Relaxed point defects in Nb3Pt (Pm-3n)

Each is one defect in a periodic cell, named by the atoms that it adds and removes. Nearby atoms may have rearranged, and its site needn't be the most stable one. Unless it was free, the lattice is the bulk crystal's, which may come from another functional.

One Nb vacancy (Nb47Pt16), relaxed in r2SCAN:
63
Lattice="10.3423 0 0 0 10.3423 0 0 0 10.3423" pbc="T T T"
Nb 2.545 1.286 0.042
Nb 7.749 1.289 0.026
Pt 0.014 5.171 0.041
Pt 5.183 5.171 0.018
Nb 2.545 9.056 0.042
Nb 7.749 9.053 0.026
Nb 0.041 2.544 1.299
Nb 5.179 2.559 1.296
Nb 0.041 7.798 1.299
Nb 5.179 7.783 1.296
Nb 3.779 0 2.586
Nb 6.464 0 2.586
Nb 9.149 0 2.586
Pt 2.589 2.623 2.586
Pt 7.78 2.61 2.586
Nb 1.299 5.171 2.586
Nb 3.886 5.171 2.586
Nb 6.469 5.171 2.586
Nb 9.064 5.171 2.586
Pt 2.589 7.719 2.586
Pt 7.78 7.732 2.586
Nb 0.041 2.544 3.872
Nb 5.179 2.559 3.875
Nb 0.041 7.798 3.872
Nb 5.179 7.783 3.875
Nb 2.545 1.286 5.13
Nb 7.749 1.289 5.145
Pt 0.014 5.171 5.13
Nb 2.545 9.056 5.13
Nb 7.749 9.053 5.145
Pt 5.148 0 5.196
Pt 10.338 0 5.209
Nb 2.594 3.871 5.201
Nb 7.764 3.878 5.176
Pt 5.183 5.171 5.153
Nb 2.594 6.471 5.201
Nb 7.764 6.465 5.176
Nb 5.164 2.591 6.463
Nb 10.333 2.616 6.457
Nb 10.333 7.726 6.457
Nb 5.164 7.752 6.463
Nb 1.286 0 7.757
Nb 3.864 0 7.757
Nb 6.459 0 7.757
Nb 9.041 0 7.757
Pt 2.571 2.544 7.757
Pt 7.745 2.567 7.757
Nb 1.293 5.171 7.757
Nb 3.879 5.171 7.757
Nb 6.464 5.171 7.757
Nb 9.049 5.171 7.757
Pt 2.571 7.798 7.757
Pt 7.745 7.775 7.757
Nb 5.164 2.591 9.05
Nb 10.333 2.616 9.057
Nb 10.333 7.726 9.057
Nb 5.164 7.752 9.05
Pt 5.148 0 10.318
Pt 10.338 0 10.304
Nb 2.594 3.871 10.312
Nb 7.764 3.878 10.337
Nb 2.594 6.471 10.312
Nb 7.764 6.465 10.337
